Relaxed crystal structures

Ho3SbO3 (C2/m), relaxed in r2SCAN:
{"group": "C2/m", "cell": {"a": 12.96, "b": 3.829, "c": 11.603, "beta": 118.51}, "sites": [["Ho", "4i", 0.871, 0, 0.5995], ["Ho", "4i", 0.1206, 0, 0.9414], ["Ho", "4i", 0.344, 0, 0.2934], ["Sb", "4i", 0.6194, 0, 0.1811], ["O", "4i", 0.0629, 0, 0.6938], ["O", "4i", 0.3106, 0, 0.0911], ["O", "4i", 0.3374, 0, 0.4863]]}

Ho3BiO3 (C2/m), relaxed in r2SCAN:
{"group": "C2/m", "cell": {"a": 13.006, "b": 3.87, "c": 11.638, "beta": 118.53}, "sites": [["Ho", "4i", 0.8705, 0, 0.5966], ["Ho", "4i", 0.1222, 0, 0.9396], ["Ho", "4i", 0.3468, 0, 0.2955], ["Bi", "4i", 0.6192, 0, 0.1804], ["O", "4i", 0.0623, 0, 0.6926], ["O", "4i", 0.3106, 0, 0.0919], ["O", "4i", 0.3385, 0, 0.4868]]}

HoAgSiO4 (Pnma), relaxed in r2SCAN:
{"group": "Pnma", "cell": {"a": 11.234, "b": 6.376, "c": 5.255}, "sites": [["Ag", "4a", 0, 0, 0], ["Ho", "4c", 0.2811, 0.25, 0.0152], ["Si", "4c", 0.1065, 0.25, 0.4519], ["O", "4c", 0.1227, 0.25, 0.7577], ["O", "4c", 0.468, 0.25, 0.1366], ["O", "8d", 0.1779, 0.0527, 0.3166]]}

Ho6BiSbO6 (Cm), relaxed in r2SCAN:
{"group": "Cm", "cell": {"a": 12.982, "b": 3.849, "c": 11.622, "beta": 118.5}, "sites": [["Ho", "2a", 0.8708, 0, 0.598], ["Ho", "2a", 0.1292, 0, 0.402], ["Ho", "2a", 0.1196, 0, 0.9378], ["Ho", "2a", 0.8768, 0, 0.0567], ["Ho", "2a", 0.346, 0, 0.2939], ["Ho", "2a", 0.6554, 0, 0.7051], ["Bi", "2a", 0.6176, 0, 0.1782], ["Sb", "2a", 0.3791, 0, 0.8167], ["O", "2a", 0.0628, 0, 0.6934], ["O", "2a", 0.9375, 0, 0.3073], ["O", "2a", 0.3095, 0, 0.09], ["O", "2a", 0.6881, 0, 0.907], ["O", "2a", 0.3381, 0, 0.4861], ["O", "2a", 0.6625, 0, 0.5132]]}

NaHoTiO4 (P-421m), relaxed in r2SCAN:
{"group": "P-42_1m", "cell": {"a": 5.331, "c": 12.191}, "sites": [["Na", "4e", 0.2538, 0.7538, 0.5875], ["Ho", "4e", 0.2745, 0.7745, 0.8941], ["Ti", "4e", 0.2578, 0.7578, 0.2607], ["O", "4e", 0.1912, 0.6912, 0.0634], ["O", "4e", 0.2886, 0.7886, 0.402], ["O", "4d", 0, 0, 0.2226], ["O", "2c", 0, 0.5, 0.2543], ["O", "2c", 0, 0.5, 0.7988]]}

TbHo2BiO3 (C2/m), relaxed in r2SCAN:
{"group": "C2/m", "cell": {"a": 13.044, "b": 3.881, "c": 11.667, "beta": 118.34}, "sites": [["Ho", "4i", 0.8703, 0, 0.5949], ["Tb", "4i", 0.1206, 0, 0.9404], ["Ho", "4i", 0.3477, 0, 0.2966], ["Bi", "4i", 0.6202, 0, 0.1825], ["O", "4i", 0.0612, 0, 0.6879], ["O", "4i", 0.311, 0, 0.0938], ["O", "4i", 0.3371, 0, 0.4861]]}
